Relaxed structures: ReTa on amorphous ZrO2

The learned potential PET-MAD made the oxide and the electrode by melting and quenching. DFT then relaxed the atoms toward forces of 0.1 eV/Å.

A periodic stack of oxide and electrode (O84Re37Ta37Zr42), relaxed in r2SCAN:
200
Lattice="10.5 0 0 0 10.5 0 0 0 26.4315" pbc="T T T"
Zr 2.117 2.503 0.119
Zr 1.93 8.014 0.073
Zr 9.601 0.183 0.239
O 0.346 9.131 0.272
Zr 9.73 5.683 0.477
Zr 7.49 2.893 0.592
O 3.274 4.042 0.704
O 5.879 9.745 0.932
O 3.434 1.171 1.046
O 3.615 6.533 0.973
O 0.713 3.909 1.079
O 0.968 6.488 1.059
O 6.194 7.089 1.231
O 0.78 1.283 1.278
O 3.018 9.101 1.353
O 5.938 4.335 1.579
O 8.678 4.336 1.637
O 6.125 1.766 1.746
O 8.589 9.551 1.785
O 8.969 6.867 1.942
O 8.667 1.606 1.957
Zr 2.262 5.196 2.122
Zr 4.485 7.927 2.303
Zr 2.259 0.267 2.543
Zr 7.044 0.086 2.594
Zr 10.349 2.776 2.578
Zr 7.271 5.832 2.611
Zr 5.426 3.03 3.223
O 0.757 9.346 3.248
Zr 9.457 8.35 3.292
O 3.712 4.281 3.372
O 2.922 6.825 3.434
O 5.725 9.23 3.541
O 3.753 1.608 3.569
O 0.798 4.313 3.63
O 5.521 6.641 3.625
O 1.127 1.632 3.916
O 7.046 4.149 3.901
O 3.277 9.513 3.873
O 8.053 6.952 4.19
O 6.292 1.249 4.307
O 0.237 7.119 4.481
O 8.131 9.529 4.468
Zr 4.585 0.194 4.891
Zr 2.725 2.967 4.939
Zr 1.912 8.23 4.87
Zr 4.244 5.712 5.022
Zr 6.612 8.01 5.122
O 8.973 1.702 5.17
O 4.905 3.55 5.389
O 2.391 4.989 5.563
Zr 0.243 5.416 5.591
O 3.818 7.6 5.791
Zr 0.24 1.125 5.865
O 6.19 5.982 5.882
O 1.382 9.874 5.888
Zr 7.113 4.048 6.019
O 3.564 1.361 6.209
O 9.044 4.589 6.172
O 5.879 9.866 6.204
Zr 7.718 0.49 6.252
O 1.168 2.954 6.36
O 6.786 2.273 7.026
O 9.581 10.1 6.974
Ta 4.595 2.703 7.499
Ta 2.326 4.47 7.59
Ta 6.484 6.348 7.837
Ta 3.358 7.504 7.804
Ta 1.262 9.462 7.935
Ta 8.897 8.302 8.034
Re 6.295 8.857 7.983
Re 8.93 5.549 8.1
Re 0.902 6.697 8.106
Re 1.835 1.655 8.209
Ta 9.678 0.659 8.877
Re 4.708 4.827 8.947
Ta 7.605 2.49 9.007
Ta 3.856 10.315 9.159
Ta 10.43 3.466 9.594
Ta 2.931 3.055 10.02
Ta 4.946 7.554 10.011
Re 5.387 2.23 10.099
Ta 6.855 10.273 10.13
Ta 2.434 5.901 10.209
Re 7.74 7.561 10.226
Ta 7.193 4.952 10.379
Ta 10.053 6.272 10.507
Re 2.127 8.523 10.45
Re 10.028 8.999 10.503
Ta 1.508 0.597 10.691
Re 9.172 1.095 11.355
Re 1.35 4.097 11.73
Re 4.517 10.034 11.698
Re 9.059 3.585 11.813
Ta 4.751 4.613 11.891
Re 6.713 2.221 12.195
Re 3.606 1.88 12.394
Ta 6.289 7.183 12.358
Re 3.644 7.256 12.403
Re 1.091 7.279 12.605
Re 7.425 9.76 12.659
Re 8.938 7.316 12.849
Re 10.103 9.818 13.085
Ta 1.025 2.011 13.254
Ta 2.256 9.585 13.348
Ta 7.309 4.639 13.642
Ta 10.264 5.128 13.648
Ta 2.644 4.587 13.924
Ta 8.777 1.634 13.967
Re 4.796 8.925 14.164
Re 6.166 0.837 14.308
Re 5.068 3.271 14.427
Re 4.982 6.046 14.429
Re 3.548 0.922 14.834
Re 2.633 7.095 14.925
Ta 7.218 7.788 14.861
Ta 0.007 8.088 15.215
Ta 0.75 0.526 15.521
Re 10.141 3.303 15.7
Re 8.783 5.828 15.855
Re 8.429 10.199 15.901
Re 2.313 2.826 15.954
Re 0.978 5.496 16.104
Ta 7.524 2.842 16.264
Re 2.85 9.273 16.299
Re 6.444 5.288 16.407
Re 5.619 9.976 16.489
Re 4.85 7.507 16.609
Ta 3.871 4.852 16.695
Re 5.049 2.204 16.774
Ta 7.822 8.087 17.379
Ta 0.012 9.514 17.6
Ta 2.806 0.903 17.748
Ta 2.278 7.184 17.78
Ta 10.091 1.911 17.927
Re 10.141 6.942 17.962
Ta 7.332 0.708 18.098
Ta 1.615 3.97 18.083
O 2.946 0.401 19.741
O 10.079 6.463 19.84
O 2.738 7.28 19.765
O 6.766 0.974 19.981
O 10.3 2.431 20.127
O 1.775 4.149 20.198
O 8.338 4.009 20.397
O 4.76 4.685 20.394
Zr 1.835 1.976 20.505
O 6.852 6.794 20.453
Zr 3.202 9.058 20.631
O 5.194 9.502 20.65
Zr 8.361 1.963 20.766
Zr 10.219 4.671 20.816
Zr 6.59 4.914 20.969
Zr 3.163 5.61 20.953
Zr 10.203 7.886 21.327
O 1.212 9.312 21.308
O 8.486 8.916 21.422
O 3.654 2.204 21.476
Zr 5.349 0.93 21.598
Zr 6.522 8.308 21.637
O 6.565 2.687 21.822
O 1.243 6.363 21.944
O 4.272 7.311 22.051
O 9.165 6.124 22.261
O 9.09 1.149 22.54
O 0.217 3.869 22.561
O 3.397 9.747 22.604
O 6.686 10.275 22.643
O 1.439 1.506 22.655
O 2.947 4.574 22.756
O 6.45 5.155 22.959
O 10.272 8.683 23.319
Zr 1.383 10.056 23.332
Zr 3.176 2.627 23.45
Zr 8.546 9.825 23.465
O 4.987 1.618 23.553
O 7.272 7.886 23.631
O 8.378 3.574 23.72
Zr 1.295 5.357 23.71
Zr 6.347 3.197 23.92
Zr 10.037 2.455 23.967
Zr 8.162 5.84 23.983
Zr 3.94 7.99 23.958
O 10.424 0.445 24.652
O 1.464 3.337 24.735
O 4.512 3.869 24.764
O 2.487 6.635 24.795
O 2.375 9.088 24.816
O 10.105 5.384 24.907
O 5.114 9.394 24.95
O 3.009 1.308 25.08
O 5.256 6.86 25.148
O 8.091 9.799 25.476
O 6.435 1.828 25.597
O 6.931 4.476 25.627
O 8.263 6.832 25.832
O 9.191 2.254 25.937
Zr 6.706 8.244 25.941
Zr 4.842 0.615 25.966
Zr 4.93 5.17 26.288

A periodic stack of oxide and electrode (O84Re37Ta37Zr42), relaxed in r2SCAN:
200
Lattice="10.5 0 0 0 10.5 0 0 0 26.4786" pbc="T T T"
O 10.348 5.389 0.077
Zr 3.828 0.077 0.172
Zr 7.812 1.613 0.327
Zr 3.579 3.47 0.524
O 7.339 3.673 0.731
O 7.256 10.097 0.889
O 5.756 6.753 1.006
O 9.611 2.538 1.113
O 2.04 0.174 1.248
Zr 9.813 6.926 1.16
O 4.671 9.034 1.173
O 1.686 2.931 1.27
O 4.628 1.633 1.409
O 2.064 7.819 1.585
O 4.013 4.979 1.714
O 10.21 10.372 1.806
Zr 3.951 7.294 2.18
O 8.761 5.499 2.269
Zr 0.639 1.679 2.392
O 7.559 1.58 2.469
O 8.345 7.997 2.489
Zr 8.177 3.616 2.707
Zr 8.137 9.926 2.863
Zr 1.353 9.149 2.966
O 6.097 3.599 3.172
O 0.177 7.298 3.309
Zr 5.528 1.641 3.422
O 10.071 2.942 3.611
O 3.306 8.726 3.637
Zr 4.374 4.63 3.746
O 2.683 5.808 3.655
O 5.208 6.542 3.833
O 1.641 0.624 3.893
O 3.672 2.692 3.903
O 6.444 10.301 3.959
Zr 8.829 6.546 4.111
O 9.615 9.972 4.254
O 8.282 4.552 4.595
Zr 1.617 6.715 4.987
O 1.297 8.775 5.173
O 6.469 2.073 5.322
O 7.549 7.358 5.287
Zr 2.362 2.021 5.416
Zr 9.976 3.662 5.531
O 4.249 0.707 5.555
O 10.328 5.785 5.591
Zr 3.363 9.342 5.707
O 4.861 4.614 5.8
Zr 5.699 6.785 5.848
O 0.284 1.766 5.931
O 1.755 3.995 5.894
O 3.459 7.241 5.936
Zr 6.502 0.174 6.148
Zr 10.483 10.268 6.051
O 5.438 8.85 6.255
O 8.464 10.145 6.582
O 2.138 0.134 6.846
O 8.576 3.082 6.842
Zr 6.496 3.391 6.904
O 6.864 5.489 7.174
Ta 3.496 4.139 7.366
Ta 1.018 5.353 7.543
Ta 3.986 1.282 7.702
Ta 3.028 7.073 7.919
Ta 8.583 5.825 8.302
Ta 5.237 8.952 8.43
Ta 8.302 9.801 8.557
Ta 9.14 2.482 8.681
Ta 2.095 9.555 8.751
Ta 5.579 5.808 8.869
Re 10.333 7.863 8.89
Re 6.436 1.233 9.039
Ta 1.725 2.454 9.413
Re 10.438 0.351 9.636
Re 4.738 3.052 9.555
Re 0.039 4.584 9.692
Re 7.465 7.483 9.805
Re 3.016 5.066 9.888
Ta 7.427 3.818 10.251
Ta 3.881 0.343 10.507
Re 1.466 7.06 10.472
Re 4.304 7.665 10.501
Re 6.463 9.725 10.735
Re 8.389 1.061 11.025
Ta 9.665 8.924 11.415
Ta 9.209 5.98 11.53
Re 3.065 2.725 11.676
Ta 10.193 2.975 11.661
Ta 5.139 4.824 11.677
Re 5.63 1.743 11.848
Ta 1.222 0.743 11.915
Re 2.418 8.956 11.986
Re 6.622 7.518 12.206
Ta 1.742 4.856 12.282
Ta 4.906 9.523 12.947
Ta 7.523 3.009 12.988
Re 0.88 7.245 13.039
Re 7.662 10.049 13.036
Re 4.026 6.725 13.181
Re 9.532 1.233 13.74
Re 8.827 7.565 13.747
Re 3.339 0.874 13.773
Ta 6.789 5.505 13.838
Re 4.36 3.6 13.876
Ta 9.885 4.836 14.108
Re 0.717 9.853 14.216
Ta 1.411 2.695 14.453
Ta 6.387 1.131 14.668
Re 2.095 5.588 14.835
Ta 6.201 8.125 14.887
Ta 2.953 8.411 14.977
Re 4.666 6.053 15.631
Re 0.149 7.131 15.56
Re 8.683 2.92 15.676
Ta 8.664 9.501 15.73
Ta 6.15 3.706 15.968
Re 4.062 2.051 16.149
Re 2.345 0.392 16.197
Ta 7.869 6.282 16.244
Re 10.436 1.183 16.391
Ta 5.189 10.262 16.633
Re 3.222 4.247 16.696
Re 0.162 4.667 16.871
Re 0.749 9.053 17.009
Re 7.655 0.942 17.137
Ta 2.392 6.671 17.524
Re 5.025 7.751 17.463
Ta 1.491 2.68 17.872
Ta 8.293 3.847 17.972
Re 7.29 8.578 18.013
Re 3.082 9.288 18.045
Ta 9.593 7.232 18.076
Ta 5.527 5.173 18.225
Ta 9.642 10.301 18.432
O 2.276 6.438 19.56
O 8.229 2.536 19.685
O 1.123 3.031 19.809
O 4.984 4.142 19.831
Zr 0.691 5.191 19.935
O 3.293 9.811 19.919
O 9.807 6.657 19.995
Zr 7.326 0.345 20.192
O 6.922 8.907 20.162
O 9.79 0.236 20.412
O 5.713 1.422 20.502
Zr 3.469 7.74 20.603
Zr 6.777 3.623 20.753
Zr 9.961 2.405 20.854
Zr 8.068 7.351 20.966
Zr 3.986 0.572 21.405
Zr 3.617 4.19 21.414
O 9.928 4.319 21.377
O 4.543 6.243 21.39
O 2.921 2.235 21.501
O 7.413 5.431 21.602
O 1.948 5.213 21.812
O 1.865 8.346 21.786
Zr 0.388 9.752 22.003
O 9.425 8.366 22.107
O 8.173 2.656 22.293
O 4.399 9.059 22.254
O 7.676 0.117 22.394
O 5.442 3.871 22.392
O 6.724 7.771 22.536
O 0.091 1.482 22.578
O 2.302 0.118 22.873
O 5.072 0.998 23.069
Zr 5.808 6.088 23.134
Zr 8.962 4.318 23.333
Zr 6.151 9.635 23.386
O 3.306 3.725 23.494
Zr 2.044 2.07 23.674
O 9.221 6.202 23.676
O 3.701 6.675 23.795
Zr 2.845 8.564 23.775
Zr 8.816 1.088 23.88
O 0.607 3.905 23.904
Zr 1.99 5.485 23.963
O 10.298 9.861 23.963
Zr 5.375 2.772 24.201
O 7.011 4.589 24.24
O 1.215 7.355 24.163
Zr 9.348 7.971 24.452
O 7.653 9.119 24.698
O 6.87 1.543 24.931
O 9.087 2.948 24.909
O 5.99 6.894 24.951
O 5.019 9.504 25.121
O 1.051 1.616 25.33
O 3.734 1.832 25.296
O 2.386 9.614 25.435
O 5.059 4.106 25.747
O 9.188 0.559 25.822
O 2.257 4.454 25.775
Zr 0.325 3.532 26.116
Zr 0.558 10.247 26.221
Zr 6.681 5.372 26.264
O 8.166 6.993 26.3
O 10.299 8.384 26.255
Zr 6.393 8.443 26.435

A periodic stack of oxide and electrode (O84Re37Ta37Zr42), relaxed in r2SCAN:
200
Lattice="10.5 0 0 0 10.5 0 0 0 26.1694" pbc="T T T"
O 3.884 3.061 0.086
O 8.832 4.284 0.102
Zr 8.058 9.321 0.122
Zr 6.285 6.246 0.222
Zr 3.54 8.514 0.174
O 4.505 10.222 0.218
Zr 1.798 5.584 0.274
Zr 7.783 2.472 0.379
O 0.526 0.888 0.674
Zr 2.005 2.335 0.835
O 4.372 6.5 0.912
O 5.92 1.666 0.955
O 8.382 0.642 1.054
O 1.955 7.475 1.146
O 6.474 4.32 1.161
O 7.949 6.658 1.401
O 6.506 8.966 1.422
O 0.154 5.83 1.664
O 2.503 4.229 1.842
Zr 4.855 3.4 1.934
O 9.344 8.988 1.901
O 3.384 1.27 1.972
Zr 8.879 4.97 2.162
Zr 5.251 0.05 2.343
O 8.677 2.801 2.347
Zr 9.876 0.644 2.399
O 3.942 8.784 2.369
Zr 0.518 7.736 2.628
O 0.96 2.147 2.803
Zr 7.594 8.095 3.02
Zr 3.987 6.873 3.053
O 0.943 9.78 3.13
O 6 6.828 3.156
O 5.58 2.09 3.31
O 4.652 4.59 3.635
O 6.957 10.038 3.583
Zr 2.334 0.752 3.732
O 9.437 7.117 3.729
Zr 1.604 4.171 3.781
O 10.14 4.306 3.833
O 2.01 6.377 3.756
O 7.531 4.705 3.925
O 4.109 0.098 4.286
O 2.971 2.656 4.327
O 9.273 1.031 4.415
Zr 8.56 3.048 4.557
Zr 4.893 2.799 5.067
Zr 6.253 5.935 5.108
O 4.32 6.802 5.118
O 7.327 7.797 5.071
O 6.994 1.97 5.531
Zr 7.469 10.473 5.513
O 1.779 0.548 5.747
O 1.885 4.349 5.844
Zr 9.205 7.265 5.939
O 9.434 9.519 6.131
O 5.642 9.644 6.053
O 9.744 3.051 6.244
Zr 2.569 6.307 6.226
O 0.592 6.729 6.208
O 5.363 4.426 6.321
Zr 10.418 0.947 6.381
O 8.021 5.528 6.423
Zr 3.672 10.155 6.448
O 4.388 1.683 6.709
O 2.71 8.35 6.666
Ta 1.284 3.681 7.653
Ta 6.219 8.718 7.676
Ta 9.102 4.302 7.972
Ta 9.12 9.235 8.22
Ta 5.107 4.666 8.334
Re 0.126 6.323 8.307
Re 7.68 6.581 8.282
Ta 2.418 8.199 8.642
Ta 4.576 1.713 8.676
Ta 7.33 0.62 8.916
Re 10.265 1.645 9.023
Re 2.749 5.561 9.11
Ta 1.992 0.374 9.15
Re 4.593 9.714 9.474
Re 4.824 6.909 9.748
Re 2.622 3.122 9.848
Re 7.169 4.965 10.066
Re 9.224 7.414 10.307
Ta 6.873 8.507 10.338
Ta 0.343 4.365 10.526
Ta 8.484 2.67 10.632
Re 8.982 10.165 10.733
Re 1.08 6.893 10.962
Ta 4.995 3.454 11.112
Re 2.305 9.119 11.247
Re 3.626 0.991 11.289
Ta 6.309 0.721 11.467
Ta 0.673 1.293 11.494
Ta 3.328 5.933 11.889
Ta 6.079 6.183 12.142
Ta 8.802 5.818 12.397
Ta 4.722 8.985 12.402
Re 7.099 3.393 12.686
Ta 10.451 8.997 12.722
Re 8.588 0.858 12.952
Re 9.933 3.301 12.954
Ta 2.451 3.096 13.085
Ta 7.594 8.416 13.085
Re 0.804 5.495 13.297
Re 2.382 0.133 13.395
Re 4.954 4.287 13.741
Ta 4.861 1.543 13.781
Ta 2.254 7.805 13.861
Re 0.219 1.379 14.39
Re 9.528 7.272 14.606
Ta 5.15 7.175 14.72
Re 2.969 5.343 14.769
Re 6.476 10.092 14.753
Ta 7.308 5.362 14.927
Ta 7.625 2.218 15.061
Re 9.151 9.967 15.127
Re 3.948 9.628 15.159
Re 9.645 4.256 15.324
Ta 2.567 1.315 15.728
Re 1.131 9.222 15.752
Ta 0.859 6.223 16.11
Re 7.473 7.983 16.099
Re 1.628 3.647 16.258
Ta 4.893 3.795 16.319
Re 5.25 1.267 16.679
Re 9.712 1.782 16.723
Re 3.338 7.365 16.665
Re 8.893 5.987 17.209
Re 7.881 0.09 17.286
Re 9.721 8.396 17.298
Ta 5.413 9.068 17.274
Ta 7.538 3.644 17.586
Ta 5.987 6.314 17.622
Re 3.074 5.121 17.759
Re 3.011 10.022 17.779
Ta 10.343 3.753 18.181
Ta 0.567 0.051 18.259
Ta 3.282 2.158 18.288
Ta 1.457 7.724 18.413
Zr 6.003 1.097 19.344
O 7.923 0.395 19.365
O 6.905 3.106 19.475
O 5.687 6.4 19.603
O 3.13 4.789 19.786
O 4.379 2.356 20.01
Zr 5.184 4.47 20.069
O 0.3 3.21 20.169
O 1.331 7.133 20.3
Zr 5.366 8.354 20.348
O 0.259 10.485 20.277
O 7.576 8.304 20.371
Zr 1.25 5.127 20.66
Zr 8.527 3.493 20.803
O 9.584 5.318 20.925
Zr 8.772 9.883 20.888
O 5.347 10.344 20.862
O 7.006 4.901 21.347
O 3.632 8.021 21.429
Zr 1.623 8.957 21.396
O 2.587 0.217 21.532
Zr 8.142 6.701 21.55
O 9.094 1.613 21.623
Zr 0.832 1.619 21.653
O 2.548 2.668 21.949
O 9.8 8.212 21.855
Zr 4.233 1.358 21.988
O 6.338 2.202 22.048
O 4.605 5.088 22.142
O 6.191 7.582 22.333
O 1.967 5.274 22.474
O 7.671 10.029 22.593
O 0.445 0.028 22.934
Zr 3.56 6.668 23.031
O 8.264 3.63 23.096
O 1.709 7.813 23.096
O 0.469 3.104 23.22
Zr 6.109 4.065 23.21
Zr 7.85 1.439 23.418
O 8.888 6.239 23.418
O 4.784 0.181 23.596
O 4.349 2.819 23.629
Zr 2.428 3.615 23.848
Zr 10.323 7.614 23.849
Zr 6.08 9.015 23.754
Zr 9.709 4.248 24.445
O 4.37 7.923 24.508
O 6.142 5.348 24.678
O 6.575 2.567 24.77
O 3.002 5.455 24.762
Zr 0.79 0.193 24.929
O 9.161 1.972 24.941
O 7.049 0.042 24.973
O 2.378 1.535 24.959
O 0.331 6.046 25.025
O 9.739 9.107 25.074
O 7.031 7.894 25.191
Zr 4.822 1.455 25.299
O 1.974 9.255 25.38
O 1.111 3.733 25.687

A periodic stack of oxide and electrode (O84Re37Ta37Zr42), relaxed in r2SCAN:
200
Lattice="10.5 0 0 0 10.5 0 0 0 26.2981" pbc="T T T"
O 5.329 8.675 0.214
O 2.874 0.286 0.446
Zr 10.074 3.926 0.409
Zr 7.145 5.422 0.53
Zr 9.044 8.918 0.463
O 1.262 2.6 0.606
Zr 3.964 7.039 0.643
O 8.798 2.204 0.716
Zr 6.76 1.896 1.074
O 2.297 8.14 1.086
O 0.334 10.291 1.227
O 7.573 7.576 1.366
O 0.938 4.927 1.541
O 5.533 0.398 1.631
O 10.032 7.596 1.591
O 5.49 6.054 1.707
O 3.514 3.403 1.765
O 6.507 3.804 1.817
O 8.166 10.091 1.809
O 8.675 5.13 1.944
Zr 6.253 9.026 2.231
Zr 1.24 6.811 2.324
Zr 2.396 9.859 2.388
Zr 9.761 1.056 2.514
Zr 1.682 3.296 2.668
O 3.217 6.219 2.656
O 4.277 8.666 2.744
O 10.037 3.113 2.786
Zr 4.705 4.583 2.933
O 1.446 1.293 3.067
O 7.79 1.731 3.131
Zr 8.65 6.94 3.193
Zr 8.05 3.792 3.432
O 1.359 8.583 3.561
O 6.71 7.753 3.762
O 0.118 6.28 3.916
O 5.821 3.328 4.148
O 2.774 3.978 4.217
O 3.079 10.425 4.325
Zr 4 7.337 4.429
O 6.447 10.29 4.429
O 9.883 0.743 4.497
O 8.047 5.481 4.481
O 4.887 5.632 4.718
O 9.085 8.192 4.777
Zr 7.913 1.217 5.202
Zr 1.458 0.957 5.328
O 8.421 3.166 5.438
O 2.325 6.836 5.397
Zr 4.698 0.206 5.521
Zr 0.461 7.794 5.509
Zr 7.124 8.577 5.655
O 4.865 8.573 5.822
O 3.478 1.891 5.948
O 0.885 2.89 5.938
Zr 1.727 4.822 5.927
Zr 4.922 3.56 5.971
O 1.119 9.626 6.235
O 6.117 1.682 6.297
O 8.318 10.133 6.357
O 0.013 5.892 6.499
Zr 8.211 4.971 6.627
O 7.307 6.78 6.59
O 3.519 4.755 6.889
O 6.376 4.302 7.135
Re 5.064 9.155 7.949
Ta 0.939 2.575 8.005
Re 3.336 1.553 8.109
Ta 5.854 1.056 8.247
Ta 1.491 9.953 8.213
Ta 8.245 9.964 8.323
Re 0.559 5.653 8.495
Ta 7.152 7.452 8.48
Ta 3.49 4.147 8.791
Re 6.261 4.793 9.245
Re 9.85 8.13 9.267
Re 8.806 5.45 9.417
Re 10.216 0.746 9.477
Re 2.012 7.482 9.563
Ta 7.97 2.027 9.826
Ta 4.66 7.181 9.794
Re 0.094 3.686 10.206
Ta 3.716 10.027 10.18
Re 6.252 9.807 10.548
Ta 2.054 1.838 10.621
Ta 5.14 2.453 10.633
Ta 2.46 5.323 11.147
Re 0.992 9.597 11.065
Ta 7.393 6.949 11.219
Ta 8.708 9.536 11.285
Ta 10.474 6.734 11.393
Re 5.132 5.149 11.478
Ta 8.102 4.117 11.66
Re 7.137 1.31 12.19
Ta 10.07 1.409 12.178
Ta 2.759 8.119 12.306
Re 5.409 8.14 12.445
Re 4.683 0.54 12.606
Ta 0.417 3.952 12.884
Re 2.216 0.391 13.079
Ta 3.118 3.394 13.123
Re 5.676 3.34 13.315
Re 9.103 6.123 13.599
Ta 0.079 8.945 13.604
Re 6.675 5.786 13.668
Re 1.55 6.178 13.69
Re 4.022 6.021 13.827
Re 7.553 8.342 13.916
Re 8.457 3.01 13.966
Re 8.577 0.21 14.054
Ta 4.678 9.308 14.74
Re 6.228 1.313 14.798
Ta 0.567 1.698 14.892
Ta 3.615 1.725 15.213
Re 1.969 9.705 15.436
Re 10.128 4.682 15.572
Ta 4.856 4.347 15.752
Re 0.548 7.242 15.814
Ta 2.156 4.318 15.889
Re 5.963 6.807 15.889
Ta 7.607 4.285 16.052
Re 6.973 9.732 16.119
Ta 8.496 7.258 16.187
Re 9.756 9.82 16.181
Re 8.535 1.785 16.252
Ta 3.175 7.428 16.416
Re 1.863 1.349 17.239
Re 6.03 2.069 17.229
Ta 3.911 10.283 17.497
Ta 10.359 3.372 17.828
Ta 5.756 8.207 17.946
Ta 1.134 6.128 17.97
Ta 1.068 9.118 18.007
Ta 3.749 2.929 18.122
Re 10.008 0.808 18.226
Re 3.978 5.647 18.332
Ta 6.536 5.144 18.366
Ta 7.496 0.148 18.586
Re 7.88 2.872 18.694
O 0.341 4.655 19.495
O 6.692 8.889 19.535
O 1.097 7.552 19.552
O 4.112 10.09 19.615
Zr 3.203 8.103 19.674
O 0.446 10.265 19.747
Zr 2.312 0.71 20.112
O 3.403 2.569 20.108
O 7.276 5.938 20.103
Zr 2.267 4.267 20.276
O 3.445 5.97 20.367
Zr 8.974 4.76 20.562
O 7.364 0.504 20.684
O 8.287 2.819 20.781
Zr 9.49 0.939 20.98
Zr 5.427 6.217 21.026
Zr 6.187 2.457 21.11
Zr 5.783 9.785 21.216
O 4.564 8.15 21.414
O 2.193 9.456 21.425
O 0.872 1.887 21.516
O 9.876 6.387 21.486
Zr 0.446 8.024 21.526
O 9.533 9.435 21.642
O 4.968 1.003 21.725
O 5.518 4.288 21.694
O 2.265 4.404 22.319
O 9.728 4.09 22.543
O 1.985 7.23 22.762
O 6.882 8.83 22.75
O 8.77 0.898 23.015
O 6.86 2.72 23.141
O 4.96 6.321 23.11
Zr 0.93 3.133 23.202
O 7.591 5.808 23.3
Zr 2.962 8.969 23.291
Zr 8.726 9.377 23.546
O 10.044 7.827 23.616
Zr 9.56 5.844 23.685
Zr 6.047 4.518 23.789
Zr 2.878 5.754 23.989
O 4.744 9.725 24.074
O 4.107 4.079 24.284
O 1.678 9.992 24.286
Zr 5.89 7.874 24.364
O 0.962 4.94 24.48
Zr 8.129 2.004 24.574
O 2.196 2.132 24.552
O 3.594 7.572 24.828
O 10.131 2.558 24.872
O 7.78 8.354 25.145
O 9.605 10.292 25.258
O 7.113 3.69 25.539
O 5.866 6.136 25.457
O 6.892 0.757 25.585
Zr 0.975 0.75 25.682
O 9.086 5.42 25.7
Zr 4.733 0.147 25.932
Zr 3.221 3.265 25.979
O 3.085 5.39 26.125
O 4.882 2.177 26.153
